Relaxed point defects in GeSi3Cd8O16 (C222)

Each is one defect in a periodic cell, named by the atoms that it adds and removes. Nearby atoms may have rearranged, and its site needn't be the most stable one. Unless it was free, the lattice is the bulk crystal's, which may come from another functional.

Cd in place of one Si atom (Cd25Ge3O48Si8, charge -1, atomic moments summing to 0.9 μB), relaxed in r2SCAN:
84
Lattice="0 0 9.877 -9.0888 -5.9428 0 9.0888 -5.9428 0" pbc="T T T"
Ge 0.007 -11.874 0.005
Ge 3.021 -5.956 0.005
Cd -1.512 -2.969 0.63
Cd 4.542 -2.976 0.631
Cd 1.516 -8.915 0.772
O -4.026 -6.857 1.141
O -2.034 -5.032 1.14
O 4.04 -5.037 1.125
O -1.011 -0.908 1.125
O 0.963 -10.997 1.209
O 2.065 -6.832 1.21
O -2.475 -9.79 1.416
O 5.504 -8.042 1.415
O 0.6 -3.855 1.436
O 2.428 -2.092 1.436
O -0.696 -7.962 1.483
O -5.362 -3.93 1.48
Cd -6.064 -5.956 1.851
Cd 0.002 -5.934 1.85
Cd 6.058 -5.945 1.86
Si -1.575 -8.907 2.466
Si -4.484 -2.984 2.464
Si 1.514 -2.974 2.471
Cd 3.014 -5.957 3.196
Cd -9.075 -5.933 3.194
Cd -3.03 -5.945 3.166
O -0.604 -9.79 3.421
O 3.631 -8.044 3.418
O -2.52 -8.081 3.525
O -3.539 -3.809 3.523
O 2.461 -3.834 3.498
O 0.568 -2.114 3.499
O -5.078 -6.827 3.943
O 0.897 -6.787 3.877
O 7.033 -6.785 3.928
O -6.958 -5.103 3.876
O -0.983 -5.063 3.943
O 5.083 -5.105 3.928
Cd 1.514 -8.916 4.195
Cd -1.507 -2.956 4.305
Cd 4.536 -2.991 4.305
Si -6.046 -5.952 4.933
Si -0.014 -5.936 4.934
Si 6.059 -5.945 4.942
Cd -1.513 -8.921 5.549
Cd 4.542 -8.91 5.546
Cd 1.514 -2.972 5.582
O 0.437 -9.958 5.945
O 2.593 -7.869 5.943
O -6.971 -6.846 5.948
O 0.911 -5.041 5.946
O 5.204 -6.865 5.978
O -0.924 -6.827 5.967
O -5.135 -5.06 5.965
O 6.914 -5.025 5.977
O -3.596 -8.052 6.374
O -2.463 -3.836 6.374
O 3.604 -3.828 6.38
O -0.576 -2.115 6.379
Cd -3.03 -5.944 6.698
Cd 3.045 -5.918 6.684
Cd -0.015 -0.025 6.683
Si -4.529 -8.914 7.407
Cd 1.516 -8.912 7.404
Si -1.53 -2.972 7.406
Cd -6.048 -5.958 8.036
Cd -0.013 -5.93 8.037
Cd 6.059 -5.943 8.021
O -5.445 -8.029 8.441
O -0.614 -3.857 8.441
O 5.457 -3.867 8.442
O -2.429 -2.077 8.442
O -0.964 -10.954 8.718
O -2.103 -6.877 8.699
O 3.993 -6.876 8.719
O -3.96 -5.011 8.698
O 2.056 -5.012 8.735
O 0.973 -0.932 8.735
O 2.539 -9.979 8.885
O 0.492 -7.85 8.887
Cd 1.515 -2.972 9.233
Cd -1.499 -8.897 9.262
Cd -4.558 -2.989 9.26
Ge -3.031 -5.944 9.874

Cd in place of one Ge atom (Cd25Ge2O48Si9, charge -2), loosely relaxed in r2SCAN:
84
Lattice="0 0 9.877 -9.0888 -5.9428 0 9.0888 -5.9428 0" pbc="T T T"
Ge 3.037 -5.941 0
Cd -4.544 -8.913 0.644
Cd 1.52 -8.943 0.667
Cd -1.519 -2.942 0.668
O 2.031 -6.874 1.122
O -2.03 -5.01 1.124
O -4.009 -6.847 1.16
O 4.011 -5.036 1.162
O 5.344 -7.959 1.401
O -5.341 -3.928 1.4
O 1.118 -10.839 1.475
O -2.458 -9.765 1.451
O -0.641 -7.994 1.452
O 0.643 -3.891 1.452
O 2.461 -2.119 1.452
O -1.116 -1.043 1.475
Cd -6.083 -5.95 1.868
Cd 0 -5.942 1.853
Cd 6.084 -5.934 1.868
Si -4.543 -2.972 2.446
Si -1.541 -8.888 2.489
Si 1.543 -2.997 2.489
Cd 3.036 -5.971 3.15
Cd -3.035 -5.914 3.151
Cd 0.001 0 3.165
O -0.619 -9.747 3.538
O 3.56 -8.098 3.48
O -2.485 -8.021 3.515
O 2.487 -3.864 3.515
O -3.559 -3.787 3.481
O 0.621 -2.138 3.538
O -5.069 -6.804 3.914
O 0.941 -6.817 3.924
O -0.939 -5.067 3.924
O 5.07 -5.082 3.913
O 6.953 -6.851 3.98
O -6.95 -5.034 3.981
Cd 1.487 -8.93 4.254
Cd -1.486 -2.956 4.256
Cd 4.546 -2.971 4.31
Si -6.016 -5.943 4.938
Si 0.001 -5.943 4.938
Si 6.018 -5.943 4.937
Cd -1.485 -8.93 5.62
Cd -4.544 -2.971 5.566
Cd 1.487 -2.956 5.62
O -6.951 -6.851 5.894
O 6.953 -5.035 5.893
O -0.939 -6.818 5.951
O 5.072 -6.803 5.962
O -5.069 -5.082 5.962
O 0.941 -5.068 5.951
O 0.622 -9.746 6.335
O -0.62 -2.138 6.337
O -3.557 -8.098 6.396
O 2.488 -8.02 6.36
O -2.485 -3.864 6.361
O 3.56 -3.787 6.394
Cd -3.034 -5.97 6.725
Cd -9.087 -5.942 6.71
Cd 3.038 -5.913 6.725
Si 1.543 -8.887 7.385
Si -1.541 -2.996 7.387
Si 4.545 -2.971 7.429
Cd -6.083 -5.934 8.008
Cd 0.001 -5.941 8.023
Cd 6.086 -5.948 8.007
O -1.116 -10.836 8.397
O 2.46 -9.763 8.424
O 0.642 -7.993 8.422
O -0.64 -3.89 8.424
O -2.459 -2.118 8.423
O 1.117 -1.042 8.402
O -5.343 -7.958 8.474
O 5.343 -3.926 8.476
O 4.011 -6.847 8.715
O -4.01 -5.036 8.714
O -2.03 -6.872 8.752
O 2.033 -5.01 8.752
Cd -1.518 -8.942 9.207
Cd -4.543 -2.97 9.232
Cd 1.518 -2.939 9.208
Cd -0.002 -11.88 9.875
Ge -3.035 -5.94 9.876

Cd in place of one Ge atom (Cd25Ge2O48Si9, charge -1, atomic moments summing to 0.9 μB), loosely relaxed in r2SCAN:
84
Lattice="0 0 9.877 -9.0888 -5.9428 0 9.0888 -5.9428 0" pbc="T T T"
Ge -3.042 -5.941 0
Cd -4.543 -8.913 0.656
Cd 1.514 -8.915 0.657
Cd -1.51 -2.97 0.655
O 2.037 -6.86 1.131
O -2.036 -5.023 1.133
O -4.021 -6.851 1.155
O 4.023 -5.033 1.155
O -2.431 -9.795 1.439
O -0.631 -8.004 1.447
O 5.377 -7.979 1.404
O -5.372 -3.906 1.404
O 0.632 -3.88 1.447
O 2.435 -2.091 1.438
O 1.086 -10.841 1.461
O -1.086 -1.044 1.461
Cd -6.071 -5.942 1.876
Cd 0.001 -5.942 1.859
Cd 6.07 -5.942 1.876
Si -1.531 -8.902 2.483
Si -4.543 -2.971 2.457
Si 1.533 -2.982 2.482
Cd 3.03 -5.96 3.158
Cd -9.088 -5.942 3.217
Cd -3.029 -5.925 3.158
O -0.607 -9.753 3.538
O 3.569 -8.086 3.484
O -2.486 -8.037 3.499
O -3.567 -3.798 3.486
O 2.487 -3.847 3.499
O 0.609 -2.13 3.536
O -5.077 -6.804 3.913
O 0.943 -6.816 3.924
O -0.941 -5.068 3.924
O 5.078 -5.081 3.912
O 6.961 -6.845 3.968
O -6.959 -5.041 3.968
Cd 1.498 -8.921 4.27
Cd -1.495 -2.964 4.269
Cd 4.546 -2.971 4.301
Si -6.02 -5.943 4.938
Si 0.001 -5.943 4.938
Si 6.022 -5.943 4.937
Cd -1.494 -8.921 5.607
Cd -4.543 -2.971 5.575
Cd 1.497 -2.964 5.605
O -6.959 -6.844 5.907
O 6.961 -5.041 5.905
O -0.941 -6.817 5.951
O 5.079 -6.805 5.963
O -5.077 -5.081 5.963
O 0.943 -5.069 5.951
O 0.611 -9.755 6.337
O -0.607 -2.132 6.336
O -3.566 -8.087 6.391
O 2.489 -8.036 6.377
O -2.486 -3.849 6.377
O 3.569 -3.798 6.39
Cd -3.03 -5.961 6.719
Cd 3.032 -5.924 6.718
Cd 0.001 0 6.661
Si -4.543 -8.913 7.419
Si 1.534 -8.902 7.392
Si -1.531 -2.982 7.391
Cd -6.073 -5.942 8
Cd 0.001 -5.941 8.017
Cd 6.073 -5.941 7.999
O -1.084 -10.835 8.413
O 2.434 -9.792 8.438
O 0.632 -8.003 8.427
O -0.631 -3.88 8.428
O -2.431 -2.09 8.436
O 1.083 -1.043 8.415
O -5.373 -7.977 8.471
O 5.374 -3.906 8.472
O -2.036 -6.858 8.744
O 4.023 -6.85 8.721
O -4.022 -5.033 8.721
O 2.038 -5.022 8.743
Cd -1.513 -8.913 9.218
Cd -4.543 -2.97 9.217
Cd 1.515 -2.967 9.216
Ge 3.043 -5.941 9.876
Cd 9.085 -5.939 9.876

Si in place of one O atom (Cd24Ge3O47Si10, charge +2), loosely relaxed in r2SCAN:
84
Lattice="0 0 9.877 -9.0888 -5.9428 0 9.0888 -5.9428 0" pbc="T T T"
Ge 0.131 -11.627 0.092
Cd 1.478 -8.958 0.535
Cd 4.508 -3.026 0.503
Cd -1.429 -2.941 0.646
O -3.86 -6.985 1.13
O 2.018 -6.904 1.102
O 4.002 -5.042 1.1
O -0.931 -0.795 1.13
O -2.013 -5.018 1.153
O -2.541 -9.838 1.296
O 5.49 -8.174 1.376
O -0.658 -8.073 1.428
O 0.677 -3.943 1.366
O 2.334 -2.036 1.416
O -5.542 -3.946 1.581
Cd -5.839 -6.08 1.678
Cd 5.977 -6.017 1.741
Cd 0.004 -5.988 1.844
Si -1.626 -9.009 2.33
Si 1.533 -3.051 2.433
Si -4.494 -3.036 2.497
Si 1.061 -10.017 2.89
O -0.592 -10.144 3.108
Cd 3.109 -5.886 3.091
Cd -2.993 -6.053 3.17
Cd -0.41 -0.53 3.295
O 2.581 -3.794 3.434
O -2.385 -8.252 3.549
O 3.807 -7.95 3.509
O -3.619 -3.949 3.523
O 0.485 -2.417 3.531
O -7.407 -5.42 3.666
O 6.721 -7.083 3.932
O -5.157 -6.726 3.861
O 1.041 -6.601 3.89
O 5.182 -5.046 3.855
O -1.053 -5.196 3.958
Cd -4.552 -8.892 4.241
Cd -1.603 -3.161 4.375
Cd 1.853 -8.476 4.548
Si -6.205 -5.932 4.82
Si 6.019 -5.963 4.908
Si 0.006 -5.926 4.959
Cd -1.514 -8.948 5.644
Cd 4.656 -8.834 5.634
Cd 1.488 -2.973 5.575
O -5.518 -4.788 5.72
O 7.151 -5.131 5.752
O -7.059 -6.816 5.879
O -0.826 -6.915 5.961
O 5.084 -6.697 6.029
O 0.864 -5.006 5.998
O 0.644 -9.731 6.332
O -3.613 -7.956 6.305
O 3.588 -3.741 6.284
O -0.613 -2.099 6.377
O 2.516 -7.931 6.525
O -2.495 -3.864 6.457
Cd -2.913 -5.964 6.736
Cd 0.01 -11.871 6.795
Cd 3.058 -5.814 6.754
Si -4.551 -8.849 7.324
Si 1.533 -8.889 7.431
Si -1.511 -2.956 7.442
Cd -6.042 -5.903 7.892
Cd 0.067 -5.915 8.045
Cd 6.083 -5.943 8.048
O 5.479 -3.831 8.293
O -5.445 -7.988 8.395
O 2.451 -9.783 8.46
O 0.584 -8.039 8.458
O -0.578 -3.828 8.464
O -2.436 -2.083 8.467
O -0.987 -10.956 8.714
O -1.972 -6.81 8.697
O 4.048 -6.847 8.749
O 2.068 -4.972 8.711
O -4.055 -5.075 8.768
O 1.084 -0.758 8.826
Cd -1.545 -8.898 9.119
Cd -4.509 -2.971 9.208
Cd 1.49 -2.889 9.188
Ge 2.993 -5.963 9.851
Ge -2.967 -5.942 9.872

Si in place of one O atom (Cd24Ge3O47Si10, charge +4), loosely relaxed in r2SCAN:
84
Lattice="0 0 9.877 -9.0888 -5.9428 0 9.0888 -5.9428 0" pbc="T T T"
Ge -2.932 -6.073 0.089
Cd 1.68 -9.198 0.449
Cd 4.138 -3.186 0.389
Cd -1.483 -3.08 1.021
O -3.527 -7.539 1.066
O 1.996 -7.026 1.054
O 4.109 -5.219 1.089
O -0.846 -0.703 1.302
O 5.563 -8.177 1.408
O -2.102 -5.225 1.383
O 0.619 -3.792 1.417
O -2.081 -9.841 1.459
O -5.442 -3.94 1.543
O 2.456 -2.001 1.453
O -0.88 -7.855 1.559
Si -0.375 -9.508 1.751
Cd -5.913 -5.981 1.922
Cd 6.072 -6.024 1.885
Cd 0.156 -5.898 1.9
Si -2.414 -8.291 1.982
Si -4.502 -2.992 2.506
Si 1.547 -2.931 2.474
Cd 3.065 -5.93 3.138
O -0.259 -9.768 3.344
O 2.489 -3.849 3.434
Cd 0.09 -0.062 3.389
O -2.684 -8.058 3.523
O 3.669 -7.979 3.454
O 0.603 -2.138 3.546
Cd -2.97 -5.818 3.584
O -3.567 -3.743 3.643
O 5.154 -5.046 3.829
O -5.058 -6.788 3.919
O 7.06 -6.776 3.918
O 0.934 -6.747 3.916
O -6.93 -5.062 3.883
O -0.916 -4.933 3.996
Cd 1.678 -8.848 4.227
Cd 4.44 -2.996 4.332
Cd -1.486 -2.879 4.364
Si -6.024 -5.927 4.938
Si 6.085 -5.872 4.885
Si 0.003 -5.894 4.96
Cd -1.433 -8.871 5.303
Cd 1.517 -2.987 5.606
Cd 4.547 -8.86 5.661
O 7.048 -4.958 5.839
O -7.033 -6.804 5.899
O -1.041 -6.773 5.871
O 5.169 -6.745 5.932
O -5.066 -5.083 5.974
O 0.929 -5.065 6.025
O 0.6 -9.777 6.261
O 2.491 -8.034 6.299
O 3.61 -3.851 6.305
O -3.605 -7.993 6.397
O -0.666 -2.244 6.412
Cd 9.062 -5.93 6.564
Cd 3.02 -5.944 6.655
Cd -3.042 -5.88 6.794
O -2.887 -3.593 7.224
Si 1.533 -8.917 7.294
Si 4.503 -2.943 7.339
Si -1.482 -2.888 7.674
Cd 5.895 -5.881 7.902
Cd -6.16 -5.99 7.98
Cd 0.106 -5.912 8.038
O 2.473 -9.801 8.331
O 0.581 -8.045 8.305
O -5.602 -8.084 8.354
O 5.424 -3.797 8.409
Cd -1.531 -8.864 8.498
O -1.116 -10.978 8.551
O -0.614 -3.877 8.635
O 4.104 -7.059 8.711
O -1.951 -6.711 8.665
O 2.18 -5.091 8.738
O 0.941 -0.932 8.735
O -1.85 -1.659 8.771
Cd -4.436 -3.178 9.149
Cd 1.442 -3.037 9.159
O -4.355 -5.37 9.262
Ge -0.569 -0.469 9.47
Ge 3.077 -6.156 9.843

Si in place of one O atom (Cd24Ge3O47Si10, charge -2), loosely relaxed in r2SCAN:
84
Lattice="0 0 9.877 -9.0888 -5.9428 0 9.0888 -5.9428 0" pbc="T T T"
Ge -2.993 -5.982 0.002
Cd 1.342 -8.578 0.635
Cd -1.603 -2.988 0.6
Cd 4.59 -3.046 0.593
O -1.087 -0.98 0.915
O -3.913 -6.977 1.125
O 1.964 -6.613 1.116
O 4.137 -5.1 1.111
O -2.052 -5.022 1.146
O -4.876 -4.104 1.4
O 2.553 -2.35 1.43
Si 1.208 -10.761 1.459
O -2.429 -9.738 1.473
O 5.488 -7.914 1.48
O -0.817 -7.812 1.498
O 0.522 -3.812 1.457
Cd -5.902 -6.146 1.746
Cd 6.196 -5.9 1.826
Cd -0.047 -5.84 1.935
Si -1.634 -8.772 2.539
Si 1.533 -3.052 2.494
Si -4.407 -2.991 2.461
Cd 3.113 -6.01 3.114
Cd 9.011 -5.97 3.212
Cd -3.098 -5.849 3.177
O 3.555 -8.15 3.36
O -2.664 -7.959 3.522
O 2.428 -3.953 3.534
O 0.634 -2.159 3.543
O -0.717 -9.551 3.645
O -3.479 -3.719 3.618
O -5.212 -6.82 3.908
O 7.04 -6.818 3.94
O 0.985 -6.742 3.933
O 5.13 -5.081 3.898
O -0.962 -5.079 3.959
Cd 1.432 -8.869 4.164
O -6.982 -4.92 4.247
Cd -1.454 -2.969 4.331
Cd 4.488 -2.981 4.272
Si 6.043 -5.967 4.923
Si -6.041 -5.942 5.021
Si 0.007 -5.933 4.96
Cd -1.558 -8.929 5.648
Cd -4.602 -3.051 5.581
Cd 1.509 -2.962 5.612
O 5.069 -6.875 5.875
O -6.962 -6.858 6.024
O -0.911 -6.831 5.967
O -4.978 -5.182 6.006
O 6.948 -5.11 5.968
O 0.914 -5.039 5.988
O 2.42 -8.024 6.243
O -2.42 -3.901 6.337
O 3.59 -3.843 6.33
O -3.582 -8.106 6.403
O -0.613 -2.102 6.378
O 0.47 -9.721 6.45
Cd 0.007 -11.863 6.672
Cd -2.988 -5.996 6.737
Cd 3.021 -5.952 6.663
Si 1.54 -8.874 7.339
Si -1.552 -3.002 7.383
Si 4.517 -3.006 7.398
Cd 6.028 -6.02 8.002
Cd 0.019 -5.899 8.026
Cd -6.105 -5.957 8.116
O 2.542 -9.768 8.249
O -5.465 -8.045 8.424
O 0.726 -7.928 8.413
O -0.626 -3.852 8.44
O 5.377 -3.939 8.428
O -2.562 -2.181 8.37
O -1.116 -11.003 8.619
O 0.888 -0.949 8.601
O 3.955 -6.899 8.695
O -3.977 -5.118 8.698
O 2.098 -4.931 8.68
O -1.962 -6.904 8.755
Cd -1.5 -8.972 9.261
Cd -4.618 -3.051 9.275
Cd 1.464 -2.918 9.272
Ge -0.018 -11.821 9.799
Ge 3.063 -5.873 9.825

Si in place of one O atom (Cd24Ge3O47Si10, charge +3, atomic moments summing to 0.7 μB), loosely relaxed in r2SCAN:
84
Lattice="0 0 9.877 -9.0888 -5.9428 0 9.0888 -5.9428 0" pbc="T T T"
Ge 0.157 -11.749 0.238
Cd 1.333 -8.597 0.407
Cd 4.657 -3.081 0.489
Cd -1.483 -2.922 0.686
O -3.734 -7.06 1.136
O 4.092 -5.041 1.117
O 2.026 -6.721 1.158
O -2.055 -4.985 1.163
O -2.361 -9.93 1.343
O -0.713 -7.934 1.277
O -0.957 -0.826 1.277
O 5.189 -8.277 1.38
O 0.561 -3.832 1.418
O 2.413 -2.151 1.401
Cd -5.686 -6.283 1.657
Cd 5.975 -6.088 1.773
Cd -0.026 -5.886 1.849
O -5.894 -4.096 1.831
Si 1.457 -10.287 2.276
Si -1.448 -8.987 2.282
Si 1.487 -2.994 2.471
Si -4.669 -3.107 2.586
O -0.159 -9.937 2.951
Cd 3.027 -5.934 3.148
Cd -2.923 -6.094 3.196
O -2.249 -8.298 3.52
O -3.713 -4.012 3.525
O 2.459 -3.837 3.479
O 0.528 -2.187 3.538
O 3.576 -8.079 3.598
Cd 8.681 -6.208 3.556
O 6.66 -7.102 3.849
O -5.147 -6.782 3.849
O -7.209 -5.112 3.755
O 0.922 -6.779 3.872
O -1 -5.115 3.923
O 5.087 -5.094 3.882
Cd 4.511 -2.999 4.218
Cd -1.603 -3.11 4.36
Cd 1.586 -8.7 4.535
Si -6.124 -5.928 4.844
Si -0.018 -5.953 4.93
Si 6.014 -5.985 4.879
O 7.293 -5.159 5.518
Cd -1.566 -8.919 5.643
Cd 1.475 -2.965 5.572
Cd 4.599 -8.835 5.662
O -7.09 -6.768 5.844
O -0.944 -6.849 5.93
O 0.917 -5.063 5.933
O -5.277 -4.972 5.852
O 5.167 -6.681 6.082
O 0.624 -9.75 6.332
O -3.629 -7.986 6.258
O 3.566 -3.764 6.299
O -0.619 -2.068 6.39
O 2.555 -8.016 6.461
O -2.522 -3.808 6.474
Cd -3.052 -5.918 6.684
Cd 3.046 -5.861 6.724
Cd -9.06 -5.93 6.879
Si -4.547 -8.866 7.304
Si 1.534 -8.888 7.403
Si -1.52 -2.927 7.456
Cd -6.061 -5.921 7.949
Cd 0.017 -5.844 7.969
Cd 6.103 -5.943 8.104
O 5.548 -3.845 8.236
O 0.556 -7.949 8.32
O -5.39 -8.008 8.413
O 2.368 -9.766 8.511
O -0.586 -3.801 8.47
O -2.419 -2.053 8.52
O -2.02 -6.768 8.616
O 4.024 -6.827 8.735
O 2.072 -4.958 8.699
O -0.867 -10.938 8.858
O -4.152 -5.068 8.895
O 1.101 -0.799 8.911
Cd -1.548 -8.868 9.064
Cd 4.555 -8.891 9.135
Cd 1.509 -2.922 9.222
Ge -2.946 -5.939 9.863
Ge 3.037 -5.882 9.854

Si in place of one O atom (Cd24Ge3O47Si10, charge +1, atomic moments summing to 0.7 μB), loosely relaxed in r2SCAN:
84
Lattice="0 0 9.877 -9.0888 -5.9428 0 9.0888 -5.9428 0" pbc="T T T"
Ge 0.158 -11.685 0.038
Cd 4.495 -3.012 0.504
Cd 1.487 -9.029 0.625
Cd -1.438 -2.97 0.622
O -3.907 -6.967 1.136
O 2.031 -6.915 1.116
O -2.02 -5.038 1.134
O 4.002 -5.035 1.093
O -0.957 -0.856 1.06
O -2.56 -9.821 1.325
O 5.533 -8.145 1.379
O -0.734 -8.016 1.444
O 0.693 -3.962 1.361
O 2.338 -2.046 1.382
O -5.421 -3.948 1.553
Cd -5.911 -6.044 1.671
Cd 6 -6.003 1.717
Cd 0.018 -5.994 1.858
Si -1.646 -8.984 2.358
Si 1.54 -3.048 2.415
Si -4.446 -3.012 2.498
Si 1.071 -9.877 3.007
O -0.607 -10.095 3.146
Cd 3.134 -5.871 3.082
Cd -3.002 -6.03 3.152
Cd -0.363 -0.484 3.166
O 2.591 -3.769 3.43
O 3.86 -7.921 3.503
O -3.575 -3.919 3.538
O 0.493 -2.391 3.497
O -2.411 -8.225 3.575
O -7.388 -5.389 3.627
O 6.784 -7.029 3.924
O -5.161 -6.708 3.854
O 1.086 -6.508 3.91
O 5.187 -5.032 3.852
O -1.053 -5.18 3.962
Cd -4.546 -8.873 4.246
Cd -1.575 -3.123 4.359
Cd 1.877 -8.401 4.62
Si -6.221 -5.909 4.797
Si 6.027 -5.951 4.899
Si 0.016 -5.885 4.969
Cd -1.464 -8.947 5.64
Cd 1.495 -2.959 5.552
Cd -4.428 -2.908 5.622
O -5.515 -4.8 5.732
O -7.085 -6.805 5.838
O 7.119 -5.11 5.78
O -0.8 -6.9 5.961
O 5.078 -6.708 6
O 0.855 -4.971 6.027
O -3.597 -7.984 6.302
O 3.587 -3.744 6.286
O -2.505 -3.902 6.426
O -0.631 -2.142 6.352
O 0.606 -9.75 6.452
O 2.502 -7.929 6.604
Cd -2.933 -5.986 6.735
Cd 9.06 -5.954 6.761
Cd 3.063 -5.813 6.764
Si -4.543 -8.86 7.327
Si -1.53 -2.998 7.418
Si 1.523 -8.903 7.504
Cd -6.082 -5.914 7.878
Cd 6.082 -5.965 8.043
Cd 0.049 -5.956 8.057
O 5.461 -3.847 8.31
O -5.439 -7.982 8.379
O -0.611 -3.875 8.448
O -2.468 -2.126 8.427
O 2.466 -9.8 8.507
O 0.598 -8.047 8.548
O -1.025 -11.008 8.7
O -1.999 -6.862 8.697
O -4.053 -5.098 8.74
O 2.058 -5.003 8.712
O 1.02 -0.852 8.7
O 4.064 -6.853 8.764
Cd -1.523 -8.947 9.156
Cd -4.519 -2.994 9.237
Cd 1.476 -2.926 9.158
Ge -2.986 -5.968 9.863
Ge 2.996 -5.979 9.859

Si in place of one O atom (Cd24Ge3O47Si10, charge -1, atomic moments summing to 0.6 μB), loosely relaxed in r2SCAN:
84
Lattice="0 0 9.877 -9.0888 -5.9428 0 9.0888 -5.9428 0" pbc="T T T"
Ge -2.996 -5.958 0.032
Cd 1.219 -8.456 0.582
Cd 4.587 -3.024 0.586
Cd -1.571 -2.919 0.619
O 1.947 -6.554 1.127
O 4.136 -5.079 1.104
O -1.009 -0.89 1.076
O -3.891 -6.966 1.176
O -2.072 -4.97 1.163
Si 1.353 -10.659 1.329
O -2.41 -9.755 1.39
O -4.98 -4.113 1.423
O 0.52 -3.766 1.446
O 2.553 -2.299 1.442
O 5.499 -7.968 1.475
O -0.839 -7.777 1.481
Cd 6.142 -5.91 1.833
Cd -5.878 -6.171 1.895
Cd -0.066 -5.792 1.934
Si -1.609 -8.82 2.47
Si -4.415 -3.023 2.47
Si 1.537 -3.031 2.494
Cd 3.084 -6.019 3.121
Cd -3.031 -5.905 3.216
Cd 0.001 -0.032 3.216
O 3.567 -8.156 3.375
O -0.636 -9.691 3.468
O -2.59 -8.054 3.546
O 2.423 -3.953 3.52
O 0.656 -2.13 3.55
O -3.489 -3.767 3.614
O 0.949 -6.802 3.923
O 7.06 -6.809 3.924
O 5.126 -5.1 3.878
O -5.173 -6.827 3.962
O -0.943 -5.062 3.963
Cd 1.49 -8.916 4.169
O -7.115 -5.065 4.249
Cd -1.466 -2.958 4.336
Cd 4.493 -3.011 4.29
Si 6.064 -5.959 4.907
Si 0.002 -5.961 4.952
Si -6.069 -5.981 5.057
Cd -1.537 -8.925 5.567
Cd -4.562 -3.034 5.595
Cd 1.497 -2.997 5.618
O 5.108 -6.86 5.887
O -0.951 -6.835 5.946
O 6.968 -5.075 5.93
O -5.043 -5.139 6.005
O 0.928 -5.082 5.977
O -6.935 -6.918 6.079
O 2.451 -8.056 6.242
O 3.59 -3.855 6.33
O 0.481 -9.733 6.404
O -3.595 -8.09 6.396
O -2.443 -3.884 6.374
O -0.614 -2.102 6.384
Cd 0.011 -11.872 6.681
Cd 3.021 -5.969 6.663
Cd -3.024 -5.984 6.753
Si 1.535 -8.89 7.322
Si -1.551 -2.988 7.407
Si 4.512 -3.001 7.389
Cd 6.003 -6.018 7.974
Cd 0.004 -5.881 8.009
Cd -6.095 -5.964 8.121
O 2.492 -9.785 8.281
O -5.459 -8.055 8.443
O 0.686 -7.922 8.351
O 5.389 -3.933 8.409
O -2.527 -2.15 8.419
O -0.618 -3.84 8.453
O -1.129 -11.024 8.618
O 3.939 -6.909 8.707
O -4.01 -5.115 8.733
O 2.101 -4.925 8.663
O 0.896 -0.927 8.66
O -1.977 -6.87 8.764
Cd -1.58 -8.97 9.147
Cd -4.637 -3.049 9.286
Cd 1.472 -2.919 9.262
Ge -0.027 -11.782 9.815
Ge 3.061 -5.851 9.821

Si in place of one Cd atom (Cd23Ge3O48Si10, charge +2), loosely relaxed in r2SCAN:
84
Lattice="0 0 9.877 -9.0888 -5.9428 0 9.0888 -5.9428 0" pbc="T T T"
Ge -3.003 -5.968 0.028
Si 0.881 -8.533 0.377
O 0.921 -10.137 0.693
Cd 4.379 -3.082 0.701
Cd -1.49 -2.815 0.718
O 2.041 -7.481 0.842
O -3.957 -6.982 1.118
O 3.845 -5.256 1.211
O -2.052 -4.987 1.159
O -0.777 -0.591 1.247
O -2.409 -9.717 1.333
O -0.435 -8.006 1.294
O 0.576 -3.788 1.444
O 5.547 -7.978 1.487
O -5.159 -4.017 1.45
O 2.401 -2.018 1.475
Cd -5.958 -5.951 1.848
Cd 6.096 -5.885 1.865
Cd -0.104 -5.786 1.98
Si -1.457 -8.892 2.374
Si -4.457 -2.977 2.488
Si 1.506 -2.938 2.505
Cd -3.068 -5.877 3.188
Cd 3.073 -5.939 3.303
Cd 0.005 -0.018 3.339
O -0.493 -9.758 3.362
O 3.574 -8.067 3.426
O -2.296 -7.953 3.4
O 2.479 -3.828 3.473
O -3.537 -3.753 3.607
O 0.552 -2.131 3.563
O -5.074 -6.828 3.938
O 0.918 -6.77 3.851
O 7.02 -6.784 3.941
O -6.992 -5.097 3.856
O 5.163 -5.002 3.882
O -0.986 -5.059 4.002
Cd 1.549 -8.901 4.216
Cd -4.545 -8.894 4.317
Cd -1.527 -2.947 4.398
Si -6.051 -5.938 4.918
Si 6.061 -5.902 4.926
Si -0.001 -5.949 4.958
Cd -1.506 -8.909 5.495
Cd 4.537 -8.893 5.622
Cd 1.474 -2.951 5.6
O -7.002 -6.794 5.939
O 5.076 -6.783 5.898
O -5.104 -5.041 5.9
O -0.897 -6.863 5.99
O 0.936 -5.065 5.965
O 6.974 -5.018 5.951
O 2.304 -7.946 6.346
O 3.527 -3.824 6.319
O 0.535 -9.764 6.386
O -3.601 -8.092 6.503
O -2.442 -3.825 6.467
O -0.579 -2.062 6.452
Cd 0.002 -11.865 6.741
Cd -3.036 -5.943 6.708
Cd 3.004 -5.914 6.73
Si 1.55 -8.958 7.375
Si 4.424 -3.013 7.416
Si -1.502 -2.951 7.485
Cd -6.02 -5.956 7.992
Cd 6.012 -6.028 7.97
Cd -0.038 -5.907 7.993
O 2.582 -9.789 8.275
O -5.596 -8.088 8.447
O 5.204 -4.002 8.479
O -0.537 -3.804 8.499
O -2.41 -2.092 8.549
O 0.607 -8.213 8.63
O -1.118 -10.938 8.651
O 4.019 -6.947 8.66
O -3.987 -5.123 8.711
O -1.919 -6.856 8.798
O 1.914 -5.174 8.868
O 1.069 -0.7 8.88
Cd -1.921 -8.973 8.978
Cd 1.453 -2.925 9.236
Cd -4.578 -3.069 9.289
Ge 0.019 -11.561 9.845
Ge 2.99 -6.17 9.843
